Relaxed structures from a DFT study of these cases:
- an O vacancy with added 2 F near the interface of amorphous HfO2 on amorphous InGaZnO4
- an O vacancy near the interface of amorphous HfO2 on amorphous InGaZnO4

They can include metastable forms and reference structures, such as a clean host or a free molecule. Learned potentials proposed many of the starting structures, and made any amorphous part.

A periodic cell (F2Ga20Hf40In20O159Zn20, charge +1, net moment 1 μB), relaxed in r2SCAN:
261
Lattice="11 0 0 0 11 0 0 0 26.3517" pbc="T T T"
O 7.892 1.012 0.029
O 6.07 8.362 0.079
In 1.723 9.288 0.254
O 4.392 5.678 0.426
O 5.19 0.059 0.454
Ga 0.841 4.332 0.722
O 3.447 8.244 0.661
O 10.321 5.566 0.825
In 9.513 2.141 0.907
Zn 5.218 2.004 0.998
O 0.202 7.932 1.111
O 7.624 9.765 1.508
Zn 6.972 7.492 1.598
O 7.172 5.42 1.677
In 4.832 9.557 1.819
In 1.867 1.031 1.927
In 9.687 9.548 1.858
O 0.735 10.277 1.851
Zn 7.254 0.582 2.039
O 0.756 2.843 1.995
O 1.819 5.378 1.969
O 3.651 2.138 2.195
Ga 8.985 5.507 2.221
In 3.64 6.579 2.196
O 6.641 2.422 2.309
O 8.785 7.456 2.286
Ga 0.66 6.785 2.494
O 9.245 0.845 2.648
O 9.223 3.66 2.642
O 5.351 7.743 2.775
O 3.193 10.436 2.828
Zn 2.933 3.761 2.887
Zn 6.184 4.197 2.907
O 1.996 7.837 3.132
O 4.489 4.878 3.445
O 5.84 10.863 3.379
O 10.45 5.932 3.623
Ga 1.608 9.618 3.591
Zn 4.214 0.921 3.718
Zn 8.14 2.432 3.828
In 0.09 3.846 3.799
O 10.331 9.292 3.927
O 1.219 0.617 4.097
O 7.65 6.007 4.488
In 9.114 7.609 4.513
In 10.188 0.379 4.603
O 1.985 4.004 4.573
In 5.771 7.204 4.752
Ga 6.834 10.392 4.826
O 6.753 3.284 4.975
O 3.656 6.821 4.959
O 7.285 8.664 4.975
O 8.165 0.69 5.219
O 10.194 2.63 5.199
O 3.717 1.734 5.383
O 2.062 9.453 5.449
In 3.638 4.803 5.545
Ga 7.261 4.822 5.838
Zn 5.417 2.169 6.029
In 2.006 0.638 6.109
Ga 2.985 8.017 6.134
O 5.966 0.108 6.298
O 5.632 5.595 6.289
O 9.912 7.552 6.467
O 10.95 10.767 6.515
O 4.748 8.491 6.689
Zn 0.384 8.836 6.768
Ga 10.612 3.076 6.943
Ga 7.737 0.997 7.074
O 8.35 4.907 7.319
O 0.076 4.794 7.372
O 1.801 7.472 7.417
Ga 4.883 10.159 7.452
O 0.972 1.938 7.637
O 3.258 4.473 7.564
Ga 9.764 6.118 7.565
O 6.446 2.263 7.661
Zn 5.55 6.965 7.688
O 3.16 10.776 7.735
O 9.176 2.191 7.77
Zn 1.728 5.629 8.068
O 8.47 10.645 8.093
In 10.394 0.45 8.482
O 7.192 7.256 8.629
In 7.722 3.532 8.854
O 0.639 9.642 8.878
O 5.783 10.422 9.002
Zn 2.014 2.321 9.18
Ga 4.193 4.542 9.231
O 4.461 6.478 9.182
In 7.571 9.165 9.191
O 10.306 6.689 9.297
Ga 2.425 10.077 9.299
Zn 5.496 1.382 9.405
O 3.914 2.654 9.551
O 6.058 4.511 9.917
O 2.361 5.419 10.044
Ga 10.925 8.349 10.015
O 3.649 8.966 10.088
O 7.141 2.034 10.251
O 2.17 0.542 10.365
O 9.041 4.025 10.411
O 10.048 1.006 10.507
In 6.305 6.595 10.525
Ga 3.151 7.152 10.484
O 9.309 9.093 10.518
O 1.099 2.87 10.842
Ga 9.63 5.724 10.763
O 1.396 7.903 11.048
O 6.549 8.771 11.06
Ga 4.979 9.781 11.196
O 5.146 0.618 11.318
In 8.143 0.59 11.286
O 8.177 6.505 11.473
Zn 0.677 0.436 11.597
In 3.507 1.824 11.6
Ga 1.708 4.443 11.56
In 10.119 2.92 11.839
Zn 6.84 3.359 11.753
O 4.51 6.723 11.779
O 10.966 5.163 11.913
O 3.47 3.907 11.969
In 8.586 8.378 12.413
O 0.23 9.868 12.589
O 8.039 2.139 12.807
Ga 4.424 5.212 12.787
Ga 1.075 8.283 12.945
O 4.418 9.419 12.929
O 8.065 10.466 12.968
O 6.035 4.388 13.109
O 10.83 1.505 13.172
O 2.674 1.024 13.317
O 10.409 7.413 13.336
O 2.05 6.677 13.402
O 1.332 3.904 13.564
Zn 5.726 8.487 13.875
Zn 10.149 10.699 13.896
F 9.754 4.195 14.023
Hf 0.331 5.684 14.041
O 7.408 7.793 13.962
Zn 3.402 10.391 14.191
Hf 1.401 2.115 14.434
Hf 7.382 0.998 14.514
O 4.203 5.51 14.598
O 1.984 8.847 14.676
O 5.685 2.253 14.877
Hf 5.732 4.296 15.264
O 7.637 4.978 15.299
Zn 8.323 6.915 15.327
Hf 3.106 7.154 15.256
O 8.873 10.832 15.355
O 0.565 0.244 15.531
O 4.764 8.309 15.568
O 8.404 2.294 15.701
O 6.045 10.89 15.706
O 1.606 5.75 15.791
O 10.091 6.04 15.759
O 2.775 2.598 15.865
O 0.083 2.717 15.98
Hf 9.31 4.094 16.124
O 3.281 10.864 16.076
Hf 9.909 1.079 16.546
Hf 4.598 1.464 16.495
F 5.73 5.973 16.526
Hf 1.51 9.78 16.59
O 7.621 7.954 16.862
O 5.056 3.583 17.04
Hf 5.976 9.292 17.034
O 10.811 8.301 17.091
O 2.465 7.849 17.152
Hf 0.613 6.478 17.415
Hf 1.762 3.335 17.49
O 8.023 4.823 17.527
O 10.836 4.419 17.573
O 10.179 10.639 17.896
O 5.873 1.425 18.071
O 5.244 7.733 18.232
Hf 9.075 8.806 18.166
O 9.32 2.075 18.294
O 3.345 2.18 18.324
Hf 6.696 6.322 18.305
O 7.486 10.102 18.356
O 2.056 10.308 18.393
O 2.084 5.145 18.528
O 4.828 10.138 18.566
O 0.886 2.168 18.845
Hf 5.162 3.15 19.119
Hf 3.504 8.573 19.068
O 10.616 6.105 19.312
O 8.195 7.261 19.274
Hf 10.082 3.719 19.353
O 5.665 5.199 19.523
Hf 9.786 0.492 19.718
Hf 2.543 0.835 19.736
O 1.617 7.792 19.688
Hf 6.261 0.265 19.764
O 9.999 9.132 19.954
O 6.797 2.482 20.198
O 8.566 4.689 20.219
O 4.534 1.277 20.412
Hf 1.428 5.825 20.369
O 0.547 0.228 20.697
O 4.184 7.566 20.701
O 2.964 9.93 20.653
O 8.137 0.085 20.77
O 9.705 2.247 20.848
O 4.102 3.805 20.785
O 0.443 4.103 20.839
Hf 9.281 6.53 20.913
Hf 0.769 9.14 21.086
O 2.282 2.003 21.445
O 6.004 9.883 21.46
Hf 4.621 5.661 21.578
Hf 7.629 3.525 21.715
O 0.139 7.027 21.741
O 8.029 7.763 21.88
Hf 0.419 2.25 21.972
O 2.525 5.904 22.021
O 6.517 5.209 22.131
Hf 4.151 2.332 22.332
Hf 4.182 9.195 22.288
Hf 7.931 9.728 22.352
O 2.081 8.666 22.622
O 10.125 9.557 22.557
O 8.926 5.377 22.687
O 4.034 0.207 22.846
O 6.208 2.456 22.861
O 5.104 7.345 23.092
O 4.173 4.282 23.208
O 8.755 2.816 23.293
O 0.621 0.801 23.49
Hf 7.21 6.678 23.504
Hf 1.524 6.942 23.474
O 0.456 3.397 23.589
O 8.508 0.062 23.967
O 7.238 8.731 24.058
O 3.28 2.118 24.319
Hf 9.673 4.384 24.377
Hf 10.39 10.397 24.393
O 3.982 9.235 24.503
O 6.115 0.299 24.553
Hf 7.315 1.974 24.572
O 0.072 5.996 24.568
O 2.946 6.313 24.711
Hf 4.123 0.221 24.872
O 5.901 5.789 24.862
O 0.604 8.598 24.895
Hf 1.21 2.026 25.057
O 8.525 6.297 25.09
Hf 3.978 4.314 25.179
Hf 4.594 7.379 25.314
O 8.21 3.591 25.623
O 5.553 3.046 25.735
Hf 10.139 7.249 25.847
Hf 7.255 9.991 25.756
O 10.786 0.758 25.943
O 10.72 3.293 25.941
O 9.275 9.207 25.876
O 2.241 3.674 26.032
O 2.38 0.36 26.119
Zn 6.78 4.761 26.268

A periodic cell (F2Ga20Hf40In20O159Zn20, charge +2), relaxed in HSE06:
261
Lattice="11 0 0 0 11 0 0 0 26.3517" pbc="T T T"
O 7.942 1.069 0.047
O 6.093 8.392 0.111
In 1.738 9.296 0.286
O 4.404 5.703 0.416
O 5.219 0.071 0.467
O 3.467 8.265 0.646
Ga 0.861 4.324 0.712
O 10.359 5.57 0.813
In 9.598 2.11 0.945
Zn 5.232 2.018 1.007
O 0.207 7.934 1.132
O 7.691 9.802 1.505
Zn 6.969 7.46 1.606
O 7.193 5.41 1.675
In 4.86 9.563 1.82
In 1.882 1.028 1.92
In 9.708 9.485 1.891
O 0.739 10.276 1.874
O 0.75 2.825 1.978
O 1.84 5.369 1.966
Zn 7.282 0.598 2.075
O 3.641 2.147 2.195
Ga 9.015 5.503 2.195
In 3.65 6.589 2.169
O 8.777 7.438 2.313
O 6.606 2.416 2.368
Ga 0.68 6.773 2.502
O 9.246 3.67 2.624
O 9.242 0.902 2.713
O 5.345 7.744 2.776
O 3.211 10.446 2.803
Zn 2.966 3.777 2.905
Zn 6.202 4.213 2.927
O 2.018 7.84 3.109
O 5.862 10.836 3.406
O 4.503 4.913 3.466
O 10.467 5.922 3.617
Ga 1.659 9.626 3.584
Zn 4.242 0.927 3.702
Zn 8.172 2.454 3.845
In 0.1 3.838 3.79
O 10.271 9.273 3.951
O 1.208 0.603 4.105
O 7.623 5.984 4.514
In 9.08 7.581 4.533
In 10.182 0.35 4.619
O 1.989 4.009 4.576
In 5.753 7.171 4.744
Ga 6.825 10.36 4.872
O 6.783 3.263 5.025
O 3.651 6.847 4.989
O 7.246 8.624 5.002
O 10.19 2.652 5.2
O 8.171 0.628 5.283
O 3.735 1.692 5.39
O 2.071 9.463 5.434
In 3.605 4.847 5.557
Ga 7.237 4.817 5.875
Zn 5.433 2.14 6.037
In 2.006 0.632 6.095
Ga 2.969 8.04 6.156
O 5.609 5.598 6.311
O 5.967 0.06 6.363
O 9.866 7.514 6.489
O 10.941 10.741 6.531
O 4.705 8.478 6.769
Zn 0.331 8.81 6.768
Ga 10.6 3.085 6.945
Ga 7.724 0.964 7.111
O 8.306 4.909 7.372
O 1.755 7.49 7.403
O 0.027 4.793 7.463
Ga 4.844 10.146 7.503
O 0.958 1.933 7.604
O 3.245 4.55 7.58
Ga 9.715 6.118 7.633
O 6.435 2.23 7.694
Zn 5.496 6.949 7.731
O 3.119 10.769 7.74
O 9.169 2.188 7.777
Zn 1.694 5.66 8.092
O 8.428 10.653 8.203
In 10.376 0.45 8.466
O 7.142 7.261 8.689
In 7.726 3.503 8.869
O 0.551 9.633 8.935
O 5.723 10.374 9.086
Zn 1.978 2.326 9.162
Ga 4.183 4.539 9.239
O 4.462 6.462 9.299
In 7.524 9.148 9.265
Ga 2.339 10.074 9.279
Zn 5.505 1.418 9.422
O 10.155 6.727 9.389
O 3.878 2.677 9.529
O 6.049 4.487 9.906
O 3.568 8.941 10.011
O 2.304 5.5 10.079
Ga 10.834 8.38 10.109
O 2.149 0.558 10.341
O 7.18 1.996 10.254
O 10.08 1.026 10.485
In 6.284 6.542 10.532
Ga 3.103 7.182 10.544
O 8.884 4.073 10.552
O 9.199 9.104 10.622
O 1.04 2.939 10.784
Ga 9.511 5.773 10.872
O 1.323 7.912 11.107
Ga 4.899 9.858 11.063
O 6.427 8.725 11.153
In 8.22 0.578 11.265
O 5.111 0.674 11.291
Ga 1.653 4.481 11.543
Zn 0.69 0.441 11.601
In 3.479 1.847 11.571
O 8.066 6.547 11.652
In 10.123 2.926 11.824
Zn 6.926 3.367 11.751
O 3.421 3.923 11.913
O 10.902 5.189 11.928
O 4.521 6.715 11.925
In 8.429 8.435 12.551
O 0.178 9.865 12.556
O 4.179 9.431 12.72
O 8.099 2.119 12.793
Ga 4.396 5.108 12.837
Ga 0.967 8.284 12.988
O 8.041 10.488 12.953
O 10.864 1.526 13.147
O 6.01 4.321 13.105
O 2.663 1.059 13.28
Zn 5.402 8.083 13.271
O 1.945 6.658 13.406
O 10.268 7.422 13.402
O 1.315 3.919 13.529
Zn 10.223 10.737 13.909
F 9.727 4.163 14.01
Hf 0.248 5.637 14.039
Zn 3.344 10.36 14.118
O 7.134 8.059 14.241
Hf 1.426 2.135 14.429
Hf 7.436 0.999 14.476
O 4.191 5.433 14.65
O 1.843 8.805 14.719
O 5.728 2.204 14.871
Zn 8.328 6.842 15.21
Hf 2.954 7.053 15.21
O 4.633 8.16 15.179
Hf 5.795 4.259 15.266
O 7.627 4.977 15.324
O 8.923 10.81 15.344
O 0.633 0.262 15.469
O 6.107 10.802 15.581
O 8.424 2.26 15.71
O 1.552 5.649 15.778
O 10.072 5.995 15.776
O 2.808 2.588 15.877
O 0.078 2.706 15.949
O 3.326 10.831 15.99
Hf 9.27 4.063 16.148
Hf 6.112 8.916 16.203
Hf 9.978 1.046 16.535
Hf 4.619 1.382 16.455
Hf 1.437 9.771 16.621
F 5.774 6.036 16.668
O 7.786 7.909 16.867
O 5.277 3.476 17.064
O 2.456 7.799 17.127
O 10.849 8.258 17.102
Hf 0.601 6.409 17.42
Hf 1.772 3.315 17.501
O 10.905 4.368 17.578
O 10.553 10.607 17.836
O 8.35 4.619 17.852
O 5.279 8.035 18.017
O 5.73 1.1 18.113
O 9.38 2.017 18.249
Hf 9.174 8.83 18.2
O 5.323 9.499 18.197
O 3.403 2.227 18.337
Hf 7.041 6.06 18.29
O 2.334 10.288 18.323
O 2.099 5.168 18.527
O 8.07 10.466 18.612
O 0.972 2.064 18.789
Hf 3.4 8.54 19.04
Hf 5.206 3.067 19.115
Hf 9.923 3.771 19.282
O 10.599 6.122 19.297
O 8.212 7.305 19.296
O 5.773 5.168 19.436
Hf 9.764 0.477 19.646
Hf 2.569 0.864 19.721
O 1.616 7.805 19.701
Hf 6.476 0.3 19.876
O 10.056 9.073 19.991
O 6.894 2.416 20.138
O 4.6 1.255 20.41
O 8.553 4.764 20.355
Hf 1.411 5.796 20.366
O 4.241 7.53 20.582
O 3.091 9.929 20.586
O 0.582 0.198 20.657
O 9.725 2.259 20.758
O 4.224 3.796 20.771
O 0.405 4.103 20.76
O 8.242 0.188 20.999
Hf 9.313 6.578 20.957
Hf 0.759 9.161 21.137
O 2.304 2.031 21.419
O 6.082 9.894 21.41
Hf 4.655 5.676 21.576
Hf 7.632 3.52 21.741
O 0.181 7.015 21.756
Hf 0.416 2.266 21.91
O 8.052 7.785 21.911
O 2.557 5.904 21.985
O 6.532 5.204 22.156
Hf 4.175 2.322 22.327
Hf 4.241 9.205 22.254
Hf 7.991 9.739 22.422
O 2.15 8.666 22.589
O 10.171 9.526 22.6
O 8.936 5.437 22.749
O 4.09 0.198 22.838
O 6.23 2.446 22.848
O 5.125 7.353 23.032
O 4.18 4.277 23.197
O 8.779 2.823 23.267
O 0.616 0.821 23.462
O 0.462 3.397 23.546
Hf 7.244 6.683 23.519
Hf 1.577 6.949 23.464
O 8.555 0.046 24.032
O 7.236 8.738 24.091
O 3.296 2.095 24.303
Hf 9.707 4.4 24.367
Hf 10.444 10.405 24.431
O 4.04 9.241 24.472
O 6.155 0.323 24.578
Hf 7.347 1.996 24.589
O 0.121 6.007 24.556
O 3 6.327 24.688
Hf 4.158 0.215 24.875
O 5.915 5.828 24.861
O 0.666 8.61 24.908
Hf 1.236 2.041 25.015
O 8.557 6.34 25.119
Hf 3.997 4.344 25.167
Hf 4.628 7.415 25.317
O 8.205 3.645 25.552
O 5.56 3.07 25.74
Hf 10.186 7.255 25.838
Hf 7.307 10.014 25.78
O 10.731 3.285 25.927
O 9.325 9.206 25.881
O 10.851 0.762 25.95
O 2.251 3.692 25.996
O 2.412 0.343 26.116
Zn 6.793 4.776 26.259

A periodic cell (F2Ga20Hf40In20O159Zn20), relaxed in HSE06:
261
Lattice="11 0 0 0 11 0 0 0 26.3517" pbc="T T T"
O 7.862 1.054 0.057
O 6.019 8.399 0.122
In 1.697 9.305 0.244
O 4.335 5.71 0.439
O 5.169 0.079 0.466
Ga 0.825 4.332 0.715
O 3.402 8.264 0.672
In 9.521 2.137 0.894
O 10.342 5.588 0.865
Zn 5.201 2.016 1.01
O 0.181 7.953 1.125
O 7.632 9.778 1.524
Zn 6.948 7.478 1.595
O 7.158 5.414 1.687
In 4.818 9.554 1.802
O 0.717 10.286 1.847
In 1.851 1.03 1.893
In 9.678 9.538 1.86
Zn 7.245 0.594 2.045
O 0.738 2.837 1.981
O 1.808 5.369 1.97
O 3.615 2.132 2.191
Ga 8.972 5.505 2.224
In 3.607 6.595 2.205
O 6.596 2.417 2.348
O 8.765 7.446 2.285
Ga 0.63 6.767 2.473
O 9.218 3.663 2.63
O 9.236 0.877 2.654
O 5.323 7.743 2.774
O 3.181 10.43 2.8
Zn 2.913 3.766 2.868
Zn 6.176 4.202 2.921
O 1.96 7.825 3.126
O 4.469 4.871 3.438
O 5.828 10.843 3.368
O 10.437 5.923 3.625
Ga 1.615 9.618 3.564
Zn 4.198 0.909 3.699
Zn 8.142 2.43 3.818
In 0.08 3.843 3.785
O 10.284 9.292 3.917
O 1.217 0.591 4.092
O 7.643 5.997 4.483
In 9.092 7.601 4.497
In 10.192 0.37 4.588
O 1.97 3.998 4.559
In 5.763 7.195 4.732
Ga 6.838 10.377 4.8
O 3.649 6.816 4.93
O 6.761 3.274 4.983
O 7.269 8.647 4.955
O 8.18 0.651 5.221
O 10.213 2.611 5.182
O 3.724 1.682 5.389
O 2.055 9.433 5.423
In 3.623 4.812 5.506
Ga 7.253 4.817 5.834
Zn 5.432 2.137 6.027
In 2.01 0.607 6.098
Ga 2.982 8.005 6.11
O 5.629 5.604 6.25
O 5.971 0.09 6.264
O 9.911 7.513 6.432
O 10.955 10.742 6.497
O 4.741 8.474 6.649
Zn 0.383 8.806 6.708
Ga 10.633 3.032 6.929
Ga 7.752 0.95 7.072
O 0.079 4.756 7.335
O 8.346 4.876 7.309
O 1.791 7.436 7.368
Ga 4.889 10.138 7.407
O 3.284 4.44 7.507
Ga 9.767 6.075 7.523
O 0.993 1.9 7.627
O 6.48 2.217 7.655
Zn 5.561 6.962 7.662
O 3.16 10.717 7.713
O 9.197 2.158 7.759
Zn 1.744 5.583 8.021
O 8.487 10.611 8.105
In 10.408 0.416 8.454
O 7.18 7.261 8.617
In 7.735 3.49 8.851
O 0.668 9.638 8.885
O 5.811 10.393 8.928
O 4.444 6.455 9.118
Zn 2.053 2.288 9.181
Ga 4.22 4.503 9.18
In 7.554 9.15 9.207
O 10.267 6.643 9.253
Ga 2.459 10.063 9.308
Zn 5.524 1.325 9.4
O 3.951 2.627 9.526
O 6.076 4.513 9.814
Ga 10.908 8.3 9.928
O 2.375 5.351 9.978
O 3.634 8.94 10.143
O 7.162 1.995 10.262
O 2.263 0.551 10.357
Ga 3.166 7.09 10.411
O 10.081 0.959 10.469
O 9.008 3.985 10.454
In 6.297 6.564 10.499
O 9.328 9.05 10.52
Ga 9.622 5.687 10.744
O 1.039 2.855 10.79
O 1.375 7.779 10.926
O 6.521 8.721 11.037
O 5.172 0.539 11.276
In 8.21 0.56 11.264
Ga 4.957 9.706 11.301
O 8.172 6.486 11.427
Zn 0.715 0.493 11.504
Ga 1.712 4.397 11.496
In 3.61 1.781 11.632
O 4.484 6.621 11.706
Zn 6.956 3.313 11.766
In 10.137 2.913 11.896
O 3.471 3.857 11.907
O 10.99 5.173 11.877
In 8.57 8.337 12.412
O 0.566 9.902 12.562
O 8.237 2.108 12.764
Ga 4.4 5.162 12.787
Ga 1.096 8.209 12.764
O 8.044 10.415 12.897
O 4.441 9.422 13.029
O 0.063 1.516 13.149
O 5.966 4.237 13.05
O 10.441 7.444 13.268
O 2.898 1.091 13.454
O 1.444 4.005 13.506
O 2.055 6.785 13.45
O 7.406 7.717 13.926
F 9.882 4.133 13.97
Hf 0.305 5.694 14.029
Zn 5.95 8.861 14.033
Zn 10.715 10.682 14.018
Hf 1.553 2.241 14.401
Zn 3.414 10.375 14.367
Hf 7.659 0.854 14.506
O 4.238 5.491 14.593
O 2.017 8.936 14.934
O 5.926 2.159 15.007
O 7.719 4.879 15.123
Hf 5.862 4.282 15.184
Hf 3.072 7.147 15.284
O 9.306 10.869 15.255
Zn 8.199 6.883 15.382
O 6.617 10.397 15.374
O 4.743 8.23 15.548
O 0.914 0.279 15.653
O 8.606 2.206 15.734
O 1.579 5.707 15.75
O 10.072 6.012 15.737
O 2.891 2.657 15.9
O 0.236 2.772 15.923
Hf 9.216 4.099 16.156
O 4.155 10.781 16.189
F 6.002 6.028 16.36
Hf 10.188 1.125 16.592
Hf 4.662 1.676 16.558
Hf 1.222 9.571 16.789
O 7.546 8.077 16.918
Hf 5.708 9.347 16.892
O 5.258 3.717 17.087
O 10.707 8.185 17.13
O 2.349 7.742 17.208
Hf 0.565 6.356 17.398
Hf 1.755 3.313 17.502
O 10.86 4.346 17.6
O 8.249 4.734 17.802
O 10.414 10.547 17.886
O 5.868 1.381 18.111
O 5.112 7.638 18.122
Hf 9.008 8.808 18.206
O 9.357 2.048 18.257
Hf 6.664 6.302 18.265
O 2.29 10.235 18.282
O 3.421 2.312 18.374
O 0.994 1.854 18.547
O 2.038 5.165 18.538
O 7.896 10.429 18.61
O 5.034 9.989 18.778
Hf 3.497 8.524 19.1
Hf 5.2 3.205 19.164
Hf 9.745 3.876 19.273
O 10.518 6.107 19.298
O 8.049 7.311 19.283
Hf 9.578 0.521 19.642
O 5.651 5.253 19.569
Hf 2.531 0.825 19.666
O 1.601 7.794 19.75
Hf 6.249 0.259 19.865
O 9.952 8.853 20.033
O 6.821 2.548 20.21
O 4.529 1.298 20.434
O 8.493 4.854 20.442
Hf 1.318 5.793 20.366
O 0.4 0.201 20.609
O 9.603 2.297 20.75
O 0.371 4.028 20.657
O 2.887 9.954 20.662
O 4.118 3.823 20.813
O 4.182 7.605 20.76
Hf 9.223 6.723 20.917
O 8.097 0.172 20.981
Hf 0.721 9.152 21.101
O 2.211 1.991 21.359
Hf 4.576 5.689 21.618
O 5.961 9.919 21.557
Hf 7.543 3.586 21.771
O 0.107 6.987 21.775
Hf 0.324 2.249 21.855
O 7.898 7.817 21.924
O 2.469 5.891 21.994
O 6.439 5.237 22.231
Hf 4.082 2.337 22.323
Hf 4.125 9.214 22.308
Hf 7.865 9.771 22.442
O 2.03 8.666 22.637
O 10.068 9.533 22.602
O 8.859 5.515 22.816
O 3.976 0.227 22.863
O 6.131 2.468 22.891
O 5.046 7.386 23.146
O 4.098 4.292 23.223
O 8.69 2.851 23.284
O 0.551 0.823 23.444
O 0.37 3.397 23.506
Hf 1.486 6.934 23.46
Hf 7.186 6.703 23.564
O 8.484 0.082 24.042
O 7.22 8.74 24.149
O 3.217 2.122 24.306
Hf 9.637 4.411 24.36
Hf 10.375 10.409 24.398
O 3.927 9.27 24.526
O 6.09 0.306 24.568
Hf 7.27 1.992 24.581
O 0.041 6.011 24.591
O 2.914 6.331 24.709
Hf 4.091 0.246 24.88
O 5.85 5.816 24.897
O 0.579 8.617 24.912
Hf 1.161 2.065 24.984
Hf 3.95 4.348 25.186
O 8.472 6.333 25.212
Hf 4.545 7.41 25.329
O 8.18 3.606 25.604
O 5.511 3.062 25.745
Hf 7.243 10.018 25.793
O 10.777 0.798 25.926
O 10.694 3.322 25.922
Hf 10.118 7.266 25.869
O 9.276 9.237 25.911
O 2.204 3.692 26.001
O 2.347 0.367 26.115
Zn 6.783 4.789 26.261
